Relaxed crystal structures

NaBeBr3 (C2), relaxed in r2SCAN:
{"group": "C2", "cell": {"a": 13.148, "b": 6.063, "c": 7.514, "beta": 96.03}, "sites": [["Na", "4c", 0.1402, 0, 0.3933], ["Be", "4c", 0.2239, 0.9408, 0.8473], ["Br", "4c", 0.0731, 0.0488, 0.7519], ["Br", "4c", 0.1681, 0.5044, 0.3474], ["Br", "4c", 0.2181, 0.5721, 0.8852]]}

CsSnBr3 (Pnma), relaxed in r2SCAN:
{"group": "Pnma", "cell": {"a": 8.259, "b": 11.66, "c": 8.126}, "sites": [["Cs", "4c", 0.4585, 0.25, 0.5108], ["Sn", "4b", 0, 0, 0.5], ["Br", "4c", 1.0029, 0.25, 0.4534], ["Br", "8d", 0.2129, 0.0249, 0.7882]]}

CsAuBr3 (I4/mmm), relaxed in r2SCAN:
{"group": "I4/mmm", "cell": {"a": 7.796, "c": 11.496}, "sites": [["Cs", "4d", 0, 0.5, 0.25], ["Au", "2a", 0, 0, 0], ["Au", "2b", 0, 0, 0.5], ["Br", "8h", 0.2258, 0.2258, 0], ["Br", "4e", 0, 0, 0.2874]]}

CsAgBr3 (I4/mmm), relaxed in r2SCAN:
{"group": "I4/mmm", "cell": {"a": 7.654, "c": 11.067}, "sites": [["Cs", "4d", 0, 0.5, 0.25], ["Ag", "2a", 0, 0, 0], ["Ag", "2b", 0, 0, 0.5], ["Br", "8h", 0.2408, 0.2408, 0], ["Br", "4e", 0, 0, 0.268]]}

RbAuBr3 (C2/m), relaxed in r2SCAN:
{"group": "I2/m", "cell": {"a": 8.254, "b": 7.395, "c": 11.355, "beta": 100.03}, "sites": [["Rb", "4i", 0.5002, 0, 0.2695], ["Au", "2a", 0, 0, 0], ["Au", "2c", 0.5, 0.5, 0], ["Br", "8j", 0.2168, 0.2364, 0.0342], ["Br", "4i", 0.9269, 0, 0.2828]]}

NaAgBr3 (P21/c), relaxed in r2SCAN:
{"group": "P2_1/n", "cell": {"a": 6.947, "b": 7.528, "c": 10.628, "beta": 83.13}, "sites": [["Na", "4e", 0.9639, 0.0989, 0.2265], ["Ag", "2c", 0, 0.5, 0], ["Ag", "2b", 0.5, 0, 0], ["Br", "4e", 0.6994, 0.3238, 0.0847], ["Br", "4e", 0.1936, 0.1985, 0.9551], ["Br", "4e", 0.139, 0.4593, 0.2674]]}

RbAgBr3 (P21/c), relaxed in r2SCAN:
{"group": "P2_1/c", "cell": {"a": 4.498, "b": 15.296, "c": 9.454, "beta": 96.81}, "sites": [["Rb", "4e", 0.7691, 0.1698, 0.57], ["Ag", "4e", 0.2566, 0.0526, 0.161], ["Br", "4e", 0.278, 0.2063, 0.273], ["Br", "4e", 0.7064, 0.9943, 0.3314], ["Br", "4e", 0.8113, 0.1004, 0.9664]]}

RbAuBr3 (I4/mmm), relaxed in r2SCAN:
{"group": "I4/mmm", "cell": {"a": 7.712, "c": 11.342}, "sites": [["Rb", "4d", 0, 0.5, 0.25], ["Au", "2a", 0, 0, 0], ["Au", "2b", 0, 0, 0.5], ["Br", "8h", 0.2285, 0.2285, 0], ["Br", "4e", 0, 0, 0.2841]]}
